Relaxed structures: Cmc21 HfGeTe4(010) on F-43m CdTe(110)

2 cells of HfGeTe4(010) on 3 of CdTe(110), with [100] along [1-1-2]; the film is strained by +2.4% and +0.4% in the plane and −1.0% along its normal. The learned potential PET-MAD placed the film on the substrate, for up to three pairs of terminations. DFT then relaxed up to 6 Å on each side of the interface, with the rest of the substrate held and the rest of the film rigid, and the same atoms of each slab alone.

The interface (30 Cd, 12 Ge, 12 Hf and 78 Te atoms), relaxed in r2SCAN+rVV10:
132
Lattice="4.6152 6.5269 0 -9.2304 6.5269 0 0 0 60.48" pbc="T T F"
Te -4.618 5.041 6.798
Te -0.002 5.041 6.798
Te -4.618 11.568 6.798
Cd -2.311 3.733 7.604
Cd 2.304 3.733 7.604
Cd -2.311 10.26 7.604
Cd -4.616 6.459 9.218
Cd -0.001 6.459 9.218
Cd -4.616 12.986 9.218
Te -6.926 8.105 9.346
Te -2.31 8.105 9.346
Te 2.305 8.106 9.346
Cd -2.308 3.264 11.609
Cd 2.308 3.264 11.609
Te -4.615 4.895 11.609
Te 0 4.895 11.609
Cd -2.308 9.79 11.609
Te -4.615 11.422 11.609
Cd 0 0 13.916
Te -2.308 1.632 13.916
Cd -4.615 6.527 13.916
Cd 0 6.527 13.916
Te -6.923 8.159 13.916
Te -2.308 8.159 13.916
Cd -2.308 3.264 16.224
Cd 2.308 3.264 16.224
Te -4.615 4.895 16.224
Te 0 4.895 16.224
Cd -2.308 9.79 16.224
Te -4.615 11.422 16.224
Cd 0 0 18.532
Te -2.308 1.632 18.532
Cd -4.615 6.527 18.532
Cd 0 6.527 18.532
Te -6.923 8.159 18.532
Te -2.308 8.159 18.532
Cd -2.308 3.264 20.839
Cd 2.308 3.263 20.839
Te -4.615 4.895 20.839
Te 0 4.895 20.839
Cd -2.308 9.79 20.839
Te -4.615 11.422 20.839
Cd 0 0 23.147
Te -2.308 1.632 23.147
Cd -4.615 6.527 23.147
Cd 0 6.527 23.147
Te -6.923 8.159 23.147
Te -2.308 8.159 23.147
Cd -2.294 3.301 25.413
Te -4.661 4.823 25.374
Te 0.044 4.877 25.429
Te -4.617 11.363 25.426
Cd -6.909 9.7 25.55
Cd -2.34 9.659 25.596
Cd -0.056 0.468 27.178
Cd -4.499 6.893 27.184
Cd 0.005 7.013 27.198
Te -2.33 1.913 27.803
Te -6.857 8.163 27.904
Te -2.295 8.29 28.057
Te 0.281 2.714 30.442
Te 2.723 5.802 30.494
Te 0.686 7.275 31.604
Te -1.703 4.051 31.761
Te -7.859 5.992 31.979
Te -5.553 9.236 31.987
Hf -1.127 1.214 32.574
Hf 1.179 4.478 32.593
Te -5.027 3.97 33.632
Te -2.715 7.243 33.632
Ge -6.341 7.355 33.738
Ge -4.035 10.622 33.725
Ge -2.9 2.466 34.432
Ge -0.591 5.741 34.434
Te 0.758 2.324 34.556
Te 3.071 5.595 34.559
Hf -4.584 6.108 35.62
Hf -2.278 9.376 35.624
Te -2.1 4.357 36.175
Te 0.207 7.62 36.175
Te -7.432 5.682 36.468
Te -5.124 8.945 36.468
Te -5.478 4.284 37.785
Te -3.17 7.548 37.785
Te -0.867 1.02 38.402
Te 1.441 4.284 38.402
Te -2.806 2.439 39.72
Te -0.499 5.702 39.72
Te -6.719 7.609 40.017
Te -4.412 10.872 40.017
Hf 0.031 2.835 40.559
Hf 2.339 6.099 40.559
Te -3.874 5.592 41.656
Te -1.567 8.856 41.656
Ge -7.514 5.737 41.759
Ge -5.206 9.001 41.759
Ge -1.737 4.12 42.445
Ge 0.57 7.383 42.445
Te -0.413 0.699 42.546
Te 1.895 3.962 42.546
Hf -5.741 4.465 43.642
Hf -3.434 7.728 43.642
Te -3.254 2.725 44.188
Te -0.947 5.988 44.188
Te -6.278 7.314 44.481
Te -3.97 10.577 44.481
Te -4.324 5.916 45.798
Te -2.017 9.18 45.798
Te 0.287 2.652 46.415
Te 2.595 5.915 46.415
Te -1.652 4.071 47.733
Te 0.655 7.334 47.733
Te -7.873 5.977 48.029
Te -5.566 9.241 48.029
Hf -1.123 1.204 48.571
Hf 1.185 4.467 48.571
Te -5.023 3.966 49.62
Te -2.716 7.229 49.62
Ge -6.37 7.361 49.767
Ge -4.062 10.624 49.767
Ge -2.897 2.472 50.433
Ge -0.59 5.736 50.433
Te 0.749 2.329 50.563
Te 3.057 5.593 50.563
Hf -4.593 6.108 51.61
Hf -2.285 9.372 51.61
Te -2.087 4.347 52.175
Te 0.22 7.61 52.175
Te -7.425 5.664 52.514
Te -5.117 8.927 52.514
Te -5.422 4.245 53.727
Te -3.114 7.509 53.727

The strained slab of Cmc21 HfGeTe4(010) alone (12 Ge, 12 Hf and 48 Te atoms), relaxed in r2SCAN+rVV10:
72
Lattice="4.6152 6.5269 0 -9.2304 6.5269 0 0 0 38.4" pbc="T T F"
Te 0.35 2.623 7.541
Te 2.658 5.887 7.541
Te -1.644 4.034 8.762
Te 0.663 7.298 8.762
Te -7.871 5.989 9.093
Te -5.563 9.252 9.093
Hf -1.124 1.218 9.669
Hf 1.183 4.482 9.669
Te -5.024 3.973 10.731
Te -2.716 7.236 10.731
Ge -6.347 7.359 10.836
Ge -4.04 10.623 10.835
Ge -2.894 2.47 11.527
Ge -0.587 5.734 11.527
Te 0.757 2.335 11.651
Te 3.065 5.599 11.651
Hf -4.584 6.109 12.718
Hf -2.276 9.372 12.718
Te -2.097 4.354 13.267
Te 0.211 7.618 13.267
Te -7.428 5.679 13.56
Te -5.12 8.943 13.56
Te -5.474 4.282 14.878
Te -3.167 7.545 14.878
Te -0.863 1.018 15.494
Te 1.445 4.281 15.494
Te -2.803 2.436 16.812
Te -0.495 5.7 16.812
Te -6.716 7.606 17.109
Te -4.408 10.87 17.109
Hf 0.035 2.833 17.651
Hf 2.343 6.096 17.651
Te -3.871 5.59 18.749
Te -1.563 8.854 18.749
Ge -7.51 5.735 18.852
Ge -5.202 8.998 18.852
Ge -1.734 4.117 19.537
Ge 0.574 7.381 19.537
Te -0.409 0.697 19.639
Te 1.898 3.96 19.639
Hf -5.738 4.462 20.734
Hf -3.43 7.726 20.734
Te -3.251 2.723 21.28
Te -0.943 5.986 21.28
Te -6.274 7.311 21.573
Te -3.967 10.575 21.573
Te -4.32 5.914 22.891
Te -2.013 9.177 22.891
Te 0.291 2.65 23.507
Te 2.599 5.913 23.507
Te -1.649 4.068 24.825
Te 0.659 7.332 24.825
Te -7.87 5.975 25.122
Te -5.562 9.238 25.122
Hf -1.119 1.201 25.664
Hf 1.189 4.465 25.664
Te -5.019 3.963 26.712
Te -2.712 7.227 26.712
Ge -6.366 7.358 26.859
Ge -4.058 10.622 26.859
Ge -2.893 2.47 27.525
Ge -0.586 5.733 27.525
Te 0.753 2.327 27.655
Te 3.06 5.59 27.655
Hf -4.589 6.106 28.702
Hf -2.281 9.369 28.702
Te -2.083 4.344 29.268
Te 0.224 7.608 29.268
Te -7.421 5.661 29.606
Te -5.114 8.925 29.606
Te -5.418 4.243 30.82
Te -3.11 7.506 30.82
